Relaxed structures from a DFT study of interstitial O at the coincidence interface of RuAl(110) with Ta-terminated WC-type TaN(0001)

They can include metastable forms and reference structures, such as a clean host or a free molecule. Learned potentials proposed many of the starting structures, and made any amorphous part.

A periodic cell (Al72N60ORu72Ta80), relaxed in r2SCAN with the first 64 atoms held:
285
Lattice="5.9655 8.4365 0 -11.931 8.4365 0 0.6049 -0.4314 24.0188" pbc="T T T"
Ru -0.198 3.877 0.05
Ru 2.674 3.873 0.046
Ru -9.371 7.977 0.029
Ru 2.785 8.096 0.05
Ru 5.657 8.091 0.046
Ru -6.388 12.195 0.029
Ru -3.021 3.96 0.136
Ru -6.536 7.944 0.085
Ru -0.039 8.178 0.136
Ru -3.553 12.163 0.085
Al -7.869 5.762 0.229
Al -4.887 9.981 0.229
Al 1.196 1.733 0.281
Al -4.742 5.963 0.293
Al 4.179 5.951 0.281
Al -1.648 6.105 0.28
Al -1.759 10.181 0.293
Al 1.334 10.323 0.28
Al -1.744 1.773 0.514
Al 1.239 5.992 0.514
Al -7.832 10.123 0.498
Al -4.849 14.341 0.498
N -7.121 5.087 20.329
N -4.138 9.305 20.329
N 0.288 2.91 20.411
N 2.993 4.179 20.408
N -2.124 4.574 20.388
N 0.577 5.854 20.417
N -4.454 6.329 20.361
N -9.497 6.762 20.38
N 3.271 7.128 20.411
N -1.829 7.568 20.38
N -6.803 8.029 20.374
N 5.976 8.397 20.408
N 0.858 8.792 20.388
N -9.223 9.69 20.395
N 3.56 10.072 20.417
N -1.472 10.547 20.361
N -6.514 10.981 20.38
N 1.154 11.786 20.38
N -3.82 12.247 20.374
N -6.24 13.908 20.395
Ta -5.48 4.962 21.841
Ta -7.744 6.663 21.811
Ta -5.074 7.925 21.828
Ta -2.498 9.18 21.841
Ta -4.761 10.881 21.811
Ta -2.091 12.143 21.828
Ta -0.699 1.495 21.908
Ta 2.005 2.802 21.868
Ta -3.192 3.158 21.86
Ta -0.463 4.375 21.855
Ta 2.284 5.713 21.908
Ta -2.798 6.119 21.855
Ta 4.987 7.02 21.868
Ta -0.21 7.376 21.86
Ta -10.173 8.265 21.854
Ta 2.52 8.593 21.855
Ta -7.499 9.578 21.879
Ta 0.185 10.337 21.855
Ta -7.19 12.484 21.854
Ta -4.517 13.796 21.879
Ru -2.602 7.623 24.012
Ru 0.381 11.841 24.012
Al -4.747 3.877 2.283
Ru -6.287 5.928 2.279
Ru -3.248 5.97 2.315
Al -10.762 8.012 2.332
Al -4.781 8.019 2.266
Al -1.762 8.095 2.286
Ru -6.267 10.111 2.334
Ru -3.304 10.146 2.281
Ru -0.265 10.187 2.318
Al -7.778 12.23 2.331
Al -1.798 12.237 2.266
Ru -3.285 14.329 2.335
Ru -0.249 1.733 2.407
Al -1.725 3.859 2.385
Al 1.206 3.874 2.353
Ru -0.292 5.985 2.382
Ru 2.734 5.952 2.408
Al -7.822 8.025 2.357
Al 1.258 8.076 2.387
Al 4.187 8.093 2.353
Ru -9.312 10.157 2.388
Ru 2.689 10.203 2.381
Al -4.839 12.243 2.357
Ru -6.33 14.375 2.388
Ru -3.283 3.845 4.439
Al -7.758 5.922 4.443
Al -4.776 5.938 4.427
Ru -9.27 8.034 4.431
Ru -6.262 8.029 4.407
Ru -3.28 8.047 4.407
Ru -0.296 8.062 4.447
Al -4.777 10.142 4.446
Al -1.794 10.155 4.428
Ru -3.279 12.249 4.408
Ru -6.286 12.253 4.431
Ru -0.297 12.264 4.407
Al -1.788 1.735 4.502
Al 1.181 1.728 4.531
Ru 2.683 3.832 4.454
Ru -0.299 3.85 4.47
Al 4.165 5.946 4.534
Al -1.796 5.954 4.494
Al 1.198 5.953 4.508
Ru 2.684 8.066 4.476
Ru 5.663 8.051 4.455
Al -7.76 10.14 4.457
Al 1.19 10.171 4.497
Al -4.782 14.359 4.461
Al -4.781 3.815 6.543
Ru -6.278 5.915 6.546
Al -7.766 8.031 6.485
Al -4.78 8.028 6.52
Al -1.8 8.035 6.542
Al -10.736 8.055 6.543
Ru -3.297 10.135 6.549
Al -1.799 12.245 6.523
Al -7.749 12.271 6.542
Al -4.784 12.251 6.487
Ru -0.319 1.734 6.607
Al -1.814 3.842 6.578
Al 1.184 3.837 6.551
Ru -3.3 5.928 6.582
Ru -0.307 5.949 6.612
Ru 2.672 5.949 6.616
Al 1.182 8.058 6.599
Al 4.162 8.056 6.561
Ru -6.272 10.138 6.563
Ru -0.316 10.144 6.583
Ru -9.231 10.161 6.572
Ru 2.682 10.167 6.617
Ru -6.256 14.38 6.582
Ru -3.29 14.356 6.556
Al 1.241 1.721 8.639
Al -4.848 5.901 8.645
Ru -9.208 8.011 8.617
Ru -6.33 8.022 8.614
Al -1.871 10.126 8.643
Ru -6.228 12.247 8.63
Ru -3.354 12.241 8.62
Ru -3.317 3.818 8.733
Ru -0.306 3.844 8.68
Ru 2.679 3.857 8.652
Al -7.773 5.877 8.665
Al -1.813 5.907 8.743
Al 4.23 5.945 8.676
Al 1.174 5.978 8.732
Ru -3.295 7.992 8.665
Ru -0.344 8.046 8.733
Ru 2.701 8.072 8.719
Ru 5.659 8.069 8.651
Al -4.797 10.103 8.673
Al 1.174 10.122 8.737
Al -7.75 10.166 8.686
Ru -0.311 12.206 8.666
Al -4.769 14.386 8.681
Al -1.786 1.749 8.755
Al -10.727 8.032 10.525
Al -4.856 7.995 10.509
Al -1.878 12.215 10.508
Al -7.725 12.262 10.532
Al -1.77 3.84 10.733
Al 1.232 3.923 10.658
Al -7.728 8.007 10.724
Al 1.183 8.09 10.734
Al 4.284 8.185 10.748
Al -4.777 12.263 10.74
Al -4.9 3.642 10.784
Ru 2.826 6.12 10.814
Al -1.919 7.859 10.785
Ru -0.059 1.809 10.894
Ru -3.559 5.822 10.93
Ru -9.194 10.016 10.926
Ru -0.587 10.049 10.932
Ru -6.393 5.84 10.985
Ru -0.233 5.921 11.037
Ru -3.418 10.067 10.986
Ru -6.289 10.191 10.988
Ru 2.736 10.159 11.035
Ru -6.205 14.389 10.988
Ru -3.298 14.383 10.968
O 3.003 4.227 12.053
Ta -5.106 7.892 13.147
Ta -10.251 8.266 13.145
Ta -0.791 1.492 13.212
Ta 1.958 2.731 13.214
Ta -3.091 3.266 13.208
Ta -0.402 4.443 13.204
Ta -5.35 4.974 13.223
Ta -2.682 6.228 13.208
Ta -7.787 6.582 13.183
Ta 4.926 6.949 13.208
Ta -0.106 7.489 13.209
Ta 2.575 8.655 13.202
Ta -2.368 9.19 13.222
Ta -7.562 9.549 13.151
Ta 0.302 10.442 13.207
Ta -4.788 10.802 13.184
Ta -2.119 12.115 13.15
Ta -7.202 12.476 13.22
Ta -4.545 13.781 13.178
Ta 2.214 5.714 13.267
N -7.103 5.082 14.648
N -6.833 8.014 14.634
N -4.12 9.299 14.649
N -9.26 9.673 14.637
N -6.537 10.949 14.648
N -3.839 12.234 14.64
N -3.564 15.161 14.64
N 0.277 2.885 14.673
N -4.729 3.393 14.709
N 2.98 4.182 14.68
N -2.06 4.636 14.689
N 0.576 5.883 14.682
N -4.41 6.342 14.656
N 3.248 7.114 14.686
N -1.747 7.612 14.71
N 5.953 8.399 14.655
N 0.918 8.854 14.693
N 3.544 10.096 14.684
N -1.426 10.56 14.656
N -6.263 13.888 14.66
Ta -0.699 1.508 16.098
Ta 1.986 2.778 16.091
Ta -3.064 3.222 16.1
Ta -0.39 4.466 16.099
Ta -5.439 4.929 16.087
Ta 2.284 5.729 16.117
Ta -2.755 6.186 16.094
Ta -7.832 6.613 16.063
Ta 4.97 6.999 16.091
Ta -0.082 7.441 16.103
Ta -5.141 7.883 16.054
Ta -10.239 8.271 16.063
Ta 2.589 8.686 16.103
Ta -2.456 9.146 16.087
Ta -7.543 9.55 16.063
Ta 0.226 10.405 16.094
Ta -4.847 10.829 16.067
Ta -2.155 12.101 16.056
Ta -7.248 12.489 16.087
Ta -4.556 13.768 16.073
N 0.298 2.914 17.542
N -4.758 3.364 17.531
N 2.988 4.188 17.541
N -2.078 4.616 17.536
N -7.138 5.064 17.504
N 0.6 5.871 17.547
N -4.454 6.332 17.514
N -9.531 6.741 17.511
N 3.283 7.135 17.547
N -1.776 7.581 17.531
N -6.836 8.021 17.503
N 5.972 8.408 17.533
N 0.902 8.835 17.539
N -4.155 9.281 17.505
N -9.233 9.68 17.521
N 3.584 10.09 17.543
N -1.471 10.549 17.516
N -6.547 10.955 17.516
N -3.851 12.238 17.507
N -6.247 13.901 17.529
Ta -7.829 6.618 18.939
Ta -5.143 7.882 18.942
Ta -4.846 10.835 18.941
Ta -2.16 12.1 18.943
Ta -0.699 1.508 18.996
Ta 1.994 2.783 18.978
Ta -3.086 3.196 18.977
Ta -0.404 4.461 18.983
Ta -5.449 4.92 18.954
Ta 2.284 5.726 19.002
Ta -2.778 6.164 18.966
Ta 4.978 7.002 18.978
Ta -0.104 7.414 18.978
Ta -10.226 8.285 18.964
Ta 2.579 8.68 18.984
Ta -2.467 9.138 18.954
Ta -7.533 9.563 18.967
Ta 0.205 10.382 18.967
Ta -7.243 12.503 18.97
Ta -4.549 13.782 18.97

A periodic cell (Al72N60ORu72Ta80), relaxed in r2SCAN with the first 64 atoms held:
285
Lattice="5.9655 8.4365 0 -11.931 8.4365 0 0.6049 -0.4314 24.0188" pbc="T T T"
Ru -0.198 3.877 0.05
Ru 2.674 3.873 0.046
Ru -9.371 7.977 0.029
Ru 2.785 8.096 0.05
Ru 5.657 8.091 0.046
Ru -6.388 12.195 0.029
Ru -3.021 3.96 0.136
Ru -6.536 7.944 0.085
Ru -0.039 8.178 0.136
Ru -3.553 12.163 0.085
Al -7.869 5.762 0.229
Al -4.887 9.981 0.229
Al 1.196 1.733 0.281
Al -4.742 5.963 0.293
Al 4.179 5.951 0.281
Al -1.648 6.105 0.28
Al -1.759 10.181 0.293
Al 1.334 10.323 0.28
Al -1.744 1.773 0.514
Al 1.239 5.992 0.514
Al -7.832 10.123 0.498
Al -4.849 14.341 0.498
N -7.121 5.087 20.329
N -4.138 9.305 20.329
N 0.288 2.91 20.411
N 2.993 4.179 20.408
N -2.124 4.574 20.388
N 0.577 5.854 20.417
N -4.454 6.329 20.361
N -9.497 6.762 20.38
N 3.271 7.128 20.411
N -1.829 7.568 20.38
N -6.803 8.029 20.374
N 5.976 8.397 20.408
N 0.858 8.792 20.388
N -9.223 9.69 20.395
N 3.56 10.072 20.417
N -1.472 10.547 20.361
N -6.514 10.981 20.38
N 1.154 11.786 20.38
N -3.82 12.247 20.374
N -6.24 13.908 20.395
Ta -5.48 4.962 21.841
Ta -7.744 6.663 21.811
Ta -5.074 7.925 21.828
Ta -2.498 9.18 21.841
Ta -4.761 10.881 21.811
Ta -2.091 12.143 21.828
Ta -0.699 1.495 21.908
Ta 2.005 2.802 21.868
Ta -3.192 3.158 21.86
Ta -0.463 4.375 21.855
Ta 2.284 5.713 21.908
Ta -2.798 6.119 21.855
Ta 4.987 7.02 21.868
Ta -0.21 7.376 21.86
Ta -10.173 8.265 21.854
Ta 2.52 8.593 21.855
Ta -7.499 9.578 21.879
Ta 0.185 10.337 21.855
Ta -7.19 12.484 21.854
Ta -4.517 13.796 21.879
Ru -2.602 7.623 24.012
Ru 0.381 11.841 24.012
Al -4.74 3.884 2.285
Ru -6.282 5.936 2.279
Ru -3.243 5.976 2.317
Al -10.758 8.021 2.327
Al -4.775 8.025 2.264
Al -1.756 8.103 2.285
Ru -6.263 10.12 2.333
Ru -3.3 10.154 2.279
Ru -0.26 10.195 2.317
Al -7.771 12.239 2.327
Al -1.794 12.244 2.263
Ru -3.281 14.339 2.332
Ru -0.244 1.743 2.408
Al -1.72 3.866 2.386
Al 1.21 3.882 2.352
Ru -0.288 5.993 2.383
Ru 2.739 5.961 2.407
Al -7.817 8.033 2.356
Al 1.263 8.085 2.387
Al 4.194 8.101 2.353
Ru -9.308 10.167 2.387
Ru 2.695 10.211 2.383
Al -4.834 12.251 2.357
Ru -6.325 14.385 2.386
Ru -3.271 3.858 4.446
Ru 2.697 3.85 4.449
Al -7.753 5.937 4.441
Al -4.768 5.949 4.427
Ru -6.253 8.043 4.402
Ru -9.265 8.05 4.426
Ru -3.271 8.057 4.406
Ru -0.286 8.076 4.448
Al -4.767 10.154 4.442
Al -1.786 10.166 4.428
Ru -6.278 12.267 4.43
Ru -3.27 12.26 4.404
Ru -0.292 12.277 4.404
Al 1.195 1.748 4.53
Al -1.774 1.753 4.508
Ru -0.287 3.867 4.473
Al -1.783 5.967 4.497
Al 1.207 5.971 4.507
Al 4.181 5.965 4.527
Ru 2.696 8.084 4.475
Ru 5.678 8.069 4.454
Al -7.752 10.154 4.455
Al 1.198 10.186 4.495
Al -4.77 14.372 4.455
Al -4.775 3.837 6.534
Al 1.215 3.866 6.548
Ru -6.274 5.936 6.543
Al -4.773 8.045 6.515
Al -10.721 8.079 6.545
Al -7.758 8.053 6.469
Al -1.783 8.052 6.546
Ru -3.286 10.15 6.547
Al -7.74 12.296 6.546
Al -4.768 12.27 6.479
Al -1.792 12.264 6.519
Ru -0.289 1.764 6.611
Al -1.792 3.861 6.593
Ru -3.286 5.947 6.583
Ru -0.289 5.965 6.617
Ru 2.697 5.98 6.604
Al 1.194 8.076 6.598
Al 4.191 8.085 6.558
Ru -9.216 10.183 6.573
Ru -6.259 10.161 6.556
Ru -0.305 10.162 6.584
Ru 2.691 10.19 6.614
Ru -6.233 14.403 6.575
Ru -3.278 14.379 6.556
Al -4.863 5.946 8.633
Ru -9.183 8.06 8.62
Ru -6.337 8.065 8.601
Al -1.86 10.141 8.637
Ru -6.201 12.28 8.621
Ru -3.34 12.268 8.615
Al -1.765 1.772 8.722
Al 1.272 1.757 8.656
Ru -3.324 3.866 8.731
Ru -0.243 3.894 8.697
Ru 2.698 3.885 8.662
Al -7.769 5.905 8.664
Al 1.256 6.02 8.727
Al 4.257 5.976 8.656
Ru -3.29 8.016 8.657
Ru -0.323 8.057 8.737
Ru 2.737 8.101 8.71
Ru 5.688 8.105 8.663
Al -4.782 10.132 8.667
Al 1.187 10.142 8.736
Al -7.734 10.218 8.683
Ru -0.305 12.228 8.658
Al -4.746 14.425 8.682
Al -1.791 5.932 8.754
Al -4.874 8.043 10.493
Al -10.675 8.102 10.524
Al -1.868 12.228 10.506
Al -7.698 12.33 10.523
Al -1.735 3.72 10.587
Al -7.747 8.066 10.739
Al 1.249 8.114 10.729
Al -4.757 12.279 10.739
Al -4.915 3.624 10.777
Al 1.346 4.001 10.769
Al -1.922 7.857 10.781
Al 4.332 8.218 10.761
Ru -0.025 1.857 10.917
Ru -3.679 5.89 10.912
Ru 2.973 6.08 10.909
Ru -0.588 10.051 10.921
Ru -6.415 5.864 10.983
Ru -0.031 6.057 11.004
Ru -3.405 10.076 10.986
Ru 2.744 10.138 11.024
Ru -9.14 10.209 10.988
Ru -6.271 10.209 10.976
Ru -6.147 14.427 10.991
Ru -3.289 14.417 10.974
O -2.092 4.618 12.111
Ta -5.118 7.898 13.142
Ta -2.132 12.111 13.147
Ta -7.26 12.473 13.148
Ta -0.785 1.455 13.214
Ta 1.938 2.696 13.214
Ta -0.387 4.417 13.247
Ta -5.387 4.978 13.221
Ta 2.179 5.694 13.201
Ta -7.793 6.589 13.182
Ta 4.905 6.909 13.208
Ta -0.107 7.468 13.2
Ta -10.247 8.255 13.151
Ta 2.574 8.647 13.21
Ta -2.382 9.19 13.216
Ta -7.54 9.563 13.177
Ta 0.292 10.425 13.208
Ta -4.806 10.808 13.18
Ta -4.558 13.78 13.178
Ta -3.096 3.224 13.263
Ta -2.703 6.229 13.25
N -7.11 5.079 14.648
N -6.835 8.015 14.639
N -4.131 9.299 14.646
N -6.548 10.939 14.638
N -3.851 12.231 14.639
N -6.272 13.886 14.648
N -3.567 15.156 14.639
N 0.271 2.885 14.687
N -4.734 3.375 14.708
N 2.968 4.168 14.651
N -2.067 4.625 14.718
N 0.56 5.856 14.683
N -4.419 6.343 14.656
N 3.246 7.096 14.681
N -1.768 7.601 14.711
N 5.951 8.384 14.661
N 0.909 8.837 14.694
N -9.253 9.667 14.65
N 3.535 10.083 14.692
N -1.438 10.554 14.654
Ta -0.705 1.5 16.102
Ta 1.984 2.775 16.091
Ta -3.073 3.21 16.118
Ta -0.396 4.459 16.115
Ta -5.443 4.921 16.087
Ta 2.279 5.717 16.099
Ta -2.764 6.182 16.108
Ta -7.836 6.608 16.065
Ta 4.964 6.992 16.088
Ta -0.092 7.428 16.1
Ta -5.145 7.881 16.055
Ta -10.242 8.264 16.065
Ta 2.581 8.674 16.104
Ta -2.464 9.141 16.086
Ta -7.547 9.545 16.07
Ta 0.217 10.394 16.095
Ta -4.854 10.827 16.064
Ta -2.162 12.097 16.055
Ta -7.259 12.483 16.062
Ta -4.564 13.763 16.07
N 0.296 2.907 17.547
N 2.987 4.185 17.534
N -2.084 4.611 17.547
N -7.141 5.06 17.503
N 0.598 5.867 17.547
N -4.46 6.327 17.518
N 3.277 7.126 17.542
N -1.78 7.578 17.535
N -6.838 8.017 17.506
N 5.969 8.403 17.534
N 0.896 8.827 17.538
N -4.16 9.279 17.504
N -9.236 9.675 17.523
N 3.58 10.081 17.549
N -1.476 10.545 17.515
N -6.552 10.955 17.511
N 1.2 11.794 17.536
N -3.856 12.235 17.506
N -6.254 13.894 17.522
N -3.569 15.173 17.511
Ta -7.831 6.615 18.94
Ta -5.145 7.881 18.943
Ta -4.849 10.834 18.94
Ta -2.162 12.099 18.942
Ta -0.701 1.504 18.998
Ta 1.993 2.781 18.977
Ta -3.089 3.192 18.982
Ta -0.405 4.459 18.987
Ta -5.452 4.918 18.955
Ta 2.282 5.723 18.997
Ta -2.78 6.162 18.971
Ta 4.975 6.999 18.976
Ta -0.106 7.412 18.978
Ta -10.228 8.282 18.965
Ta 2.577 8.676 18.984
Ta -2.469 9.137 18.954
Ta -7.534 9.562 18.968
Ta 0.202 10.379 18.967
Ta -7.245 12.501 18.964
Ta -4.551 13.78 18.968

A periodic cell (Al72N60ORu72Ta80), relaxed in r2SCAN with the first 64 atoms held:
285
Lattice="5.9655 8.4365 0 -11.931 8.4365 0 0.6049 -0.4314 24.0188" pbc="T T T"
Ru -0.198 3.877 0.05
Ru 2.674 3.873 0.046
Ru -9.371 7.977 0.029
Ru 2.785 8.096 0.05
Ru 5.657 8.091 0.046
Ru -6.388 12.195 0.029
Ru -3.021 3.96 0.136
Ru -6.536 7.944 0.085
Ru -0.039 8.178 0.136
Ru -3.553 12.163 0.085
Al -7.869 5.762 0.229
Al -4.887 9.981 0.229
Al 1.196 1.733 0.281
Al -4.742 5.963 0.293
Al 4.179 5.951 0.281
Al -1.648 6.105 0.28
Al -1.759 10.181 0.293
Al 1.334 10.323 0.28
Al -1.744 1.773 0.514
Al 1.239 5.992 0.514
Al -7.832 10.123 0.498
Al -4.849 14.341 0.498
N -7.121 5.087 20.329
N -4.138 9.305 20.329
N 0.288 2.91 20.411
N 2.993 4.179 20.408
N -2.124 4.574 20.388
N 0.577 5.854 20.417
N -4.454 6.329 20.361
N -9.497 6.762 20.38
N 3.271 7.128 20.411
N -1.829 7.568 20.38
N -6.803 8.029 20.374
N 5.976 8.397 20.408
N 0.858 8.792 20.388
N -9.223 9.69 20.395
N 3.56 10.072 20.417
N -1.472 10.547 20.361
N -6.514 10.981 20.38
N 1.154 11.786 20.38
N -3.82 12.247 20.374
N -6.24 13.908 20.395
Ta -5.48 4.962 21.841
Ta -7.744 6.663 21.811
Ta -5.074 7.925 21.828
Ta -2.498 9.18 21.841
Ta -4.761 10.881 21.811
Ta -2.091 12.143 21.828
Ta -0.699 1.495 21.908
Ta 2.005 2.802 21.868
Ta -3.192 3.158 21.86
Ta -0.463 4.375 21.855
Ta 2.284 5.713 21.908
Ta -2.798 6.119 21.855
Ta 4.987 7.02 21.868
Ta -0.21 7.376 21.86
Ta -10.173 8.265 21.854
Ta 2.52 8.593 21.855
Ta -7.499 9.578 21.879
Ta 0.185 10.337 21.855
Ta -7.19 12.484 21.854
Ta -4.517 13.796 21.879
Ru -2.602 7.623 24.012
Ru 0.381 11.841 24.012
Al -4.738 3.882 2.285
Ru -6.282 5.932 2.279
Ru -3.242 5.973 2.316
Al -10.755 8.018 2.329
Al -4.775 8.023 2.264
Al -1.756 8.1 2.284
Al 4.19 8.098 2.349
Ru -6.263 10.117 2.333
Ru -3.299 10.15 2.279
Ru -0.259 10.191 2.318
Al -7.774 12.236 2.329
Al -1.793 12.241 2.264
Ru -3.281 14.335 2.332
Ru -0.245 1.74 2.406
Al -1.721 3.863 2.388
Al 1.211 3.88 2.353
Ru -0.288 5.989 2.383
Ru 2.739 5.958 2.407
Al -7.817 8.03 2.357
Al 1.266 8.081 2.385
Ru -9.309 10.165 2.387
Ru 2.695 10.208 2.383
Al -4.834 12.248 2.357
Ru -6.327 14.383 2.387
Ru -3.269 3.852 4.45
Al -7.749 5.932 4.44
Al -4.766 5.944 4.425
Ru -9.262 8.045 4.427
Ru -6.251 8.038 4.402
Ru -3.27 8.054 4.404
Ru -0.283 8.071 4.444
Ru 5.67 8.061 4.447
Al -4.766 10.151 4.441
Al -1.782 10.162 4.426
Ru -6.281 12.262 4.427
Ru -3.269 12.256 4.404
Ru -0.287 12.272 4.406
Al -1.775 1.748 4.507
Al 1.189 1.74 4.53
Ru 2.691 3.843 4.454
Ru -0.288 3.861 4.475
Al -1.782 5.963 4.497
Al 1.208 5.965 4.508
Al 4.172 5.957 4.533
Ru 2.696 8.079 4.476
Al -7.754 10.15 4.455
Al 1.201 10.181 4.498
Al -4.772 14.368 4.453
Al -4.771 3.825 6.549
Ru -6.264 5.928 6.542
Al -7.743 8.046 6.475
Al -4.768 8.042 6.515
Al -1.779 8.045 6.534
Al -10.74 8.072 6.524
Ru -3.281 10.147 6.542
Al -7.738 12.29 6.547
Al -4.777 12.261 6.478
Al -1.781 12.258 6.517
Ru -3.28 14.369 6.549
Ru -0.298 1.755 6.616
Al -1.787 3.853 6.6
Al 1.199 3.857 6.562
Ru -3.284 5.936 6.58
Ru -0.287 5.96 6.619
Ru 2.685 5.971 6.616
Al 1.197 8.071 6.596
Al 4.185 8.074 6.562
Ru -9.223 10.181 6.571
Ru -6.26 10.154 6.551
Ru -0.299 10.156 6.582
Ru 2.698 10.179 6.619
Ru -6.238 14.395 6.574
Al -7.77 5.903 8.648
Al -4.833 5.909 8.633
Ru -6.305 8.044 8.623
Ru -3.268 8.001 8.646
Ru -9.212 8.06 8.569
Al -1.856 10.13 8.636
Ru -6.206 12.293 8.623
Ru -3.34 12.263 8.6
Al 1.267 1.764 8.661
Ru -3.302 3.828 8.737
Ru -0.264 3.873 8.723
Ru 2.694 3.889 8.659
Al -1.797 5.912 8.743
Al 4.25 5.982 8.657
Ru -0.317 8.047 8.732
Ru 2.722 8.091 8.721
Ru 5.682 8.104 8.662
Al -4.774 10.124 8.655
Al 1.19 10.132 8.739
Al -7.731 10.21 8.665
Ru -0.303 12.206 8.666
Al -4.747 14.422 8.679
Al -1.76 1.778 8.761
Al 1.219 5.998 8.758
Al -4.798 8.011 10.49
Al -10.669 8.114 10.517
Al -1.888 12.182 10.498
Al -7.713 12.364 10.521
Al -7.836 8.071 10.592
Al -1.768 3.865 10.742
Al 1.215 8.082 10.738
Al -4.742 12.299 10.73
Al -4.877 3.632 10.783
Al 1.337 4.008 10.765
Al -1.898 7.863 10.776
Al 4.332 8.225 10.767
Ru -0.034 1.865 10.918
Ru -6.387 5.719 10.931
Ru -3.565 5.845 10.924
Ru 2.943 6.095 10.918
Ru -0.568 10.043 10.922
Ru -6.257 10.331 10.922
Ru -0.227 5.947 11.04
Ru -3.406 10.057 10.986
Ru -9.129 10.222 10.974
Ru 2.76 10.163 11.043
Ru -6.149 14.443 10.983
Ru -3.268 14.413 10.956
O -6.818 8.001 12.123
Ta -2.128 12.118 13.138
Ta -7.269 12.467 13.143
Ta -0.806 1.465 13.213
Ta 1.919 2.689 13.205
Ta -3.085 3.251 13.212
Ta -0.415 4.418 13.206
Ta -5.373 4.94 13.21
Ta 2.176 5.679 13.212
Ta -2.676 6.216 13.201
Ta -7.809 6.585 13.225
Ta 4.9 6.905 13.209
Ta -0.105 7.476 13.211
Ta -5.066 7.88 13.214
Ta -10.268 8.254 13.154
Ta 2.57 8.635 13.206
Ta -2.368 9.184 13.217
Ta -7.551 9.562 13.229
Ta 0.297 10.431 13.207
Ta -4.819 10.828 13.163
Ta -4.561 13.781 13.175
N -4.126 9.286 14.649
N -6.557 10.941 14.642
N -3.856 12.23 14.634
N -6.274 13.887 14.648
N -3.565 15.147 14.644
N 0.259 2.88 14.681
N -4.737 3.385 14.708
N 2.96 4.167 14.652
N -2.067 4.622 14.692
N -7.115 5.074 14.651
N 0.556 5.866 14.685
N -4.413 6.339 14.658
N 3.242 7.098 14.681
N -1.747 7.603 14.709
N -6.835 8.013 14.684
N 5.943 8.385 14.655
N 0.916 8.843 14.692
N -9.251 9.674 14.655
N 3.538 10.083 14.686
N -1.433 10.553 14.653
Ta -0.706 1.499 16.1
Ta 1.979 2.774 16.09
Ta -3.072 3.214 16.102
Ta -0.399 4.458 16.101
Ta -5.444 4.923 16.086
Ta 2.276 5.717 16.099
Ta -2.759 6.178 16.094
Ta -7.838 6.604 16.081
Ta 4.962 6.991 16.088
Ta -0.088 7.431 16.102
Ta -5.139 7.878 16.077
Ta -10.242 8.264 16.065
Ta 2.583 8.677 16.101
Ta -2.459 9.141 16.085
Ta -7.548 9.548 16.088
Ta 0.22 10.398 16.093
Ta -4.854 10.824 16.061
Ta -2.164 12.095 16.053
Ta -7.262 12.483 16.064
Ta -4.567 13.761 16.07
N 0.293 2.909 17.543
N 2.985 4.184 17.534
N -2.084 4.611 17.538
N -7.141 5.056 17.508
N 0.597 5.865 17.544
N -4.455 6.324 17.52
N 3.276 7.127 17.542
N -1.779 7.577 17.531
N -6.839 8.016 17.518
N 5.968 8.402 17.534
N 0.898 8.83 17.538
N -4.156 9.281 17.509
N -9.239 9.676 17.527
N 3.579 10.084 17.544
N -1.475 10.546 17.514
N -6.551 10.957 17.515
N 1.202 11.796 17.531
N -3.857 12.233 17.504
N -6.255 13.894 17.522
N -3.572 15.173 17.516
Ta -7.832 6.615 18.945
Ta -5.144 7.88 18.948
Ta -4.848 10.834 18.94
Ta -2.162 12.098 18.942
Ta -0.702 1.505 18.997
Ta 1.991 2.781 18.977
Ta -3.088 3.193 18.977
Ta -0.405 4.459 18.983
Ta -5.451 4.917 18.955
Ta 2.281 5.723 18.996
Ta -2.779 6.161 18.967
Ta 4.974 6.999 18.976
Ta -0.106 7.412 18.977
Ta -10.23 8.282 18.966
Ta 2.577 8.677 18.983
Ta -2.468 9.137 18.954
Ta -7.535 9.562 18.974
Ta 0.203 10.379 18.966
Ta -7.246 12.501 18.965
Ta -4.552 13.779 18.968
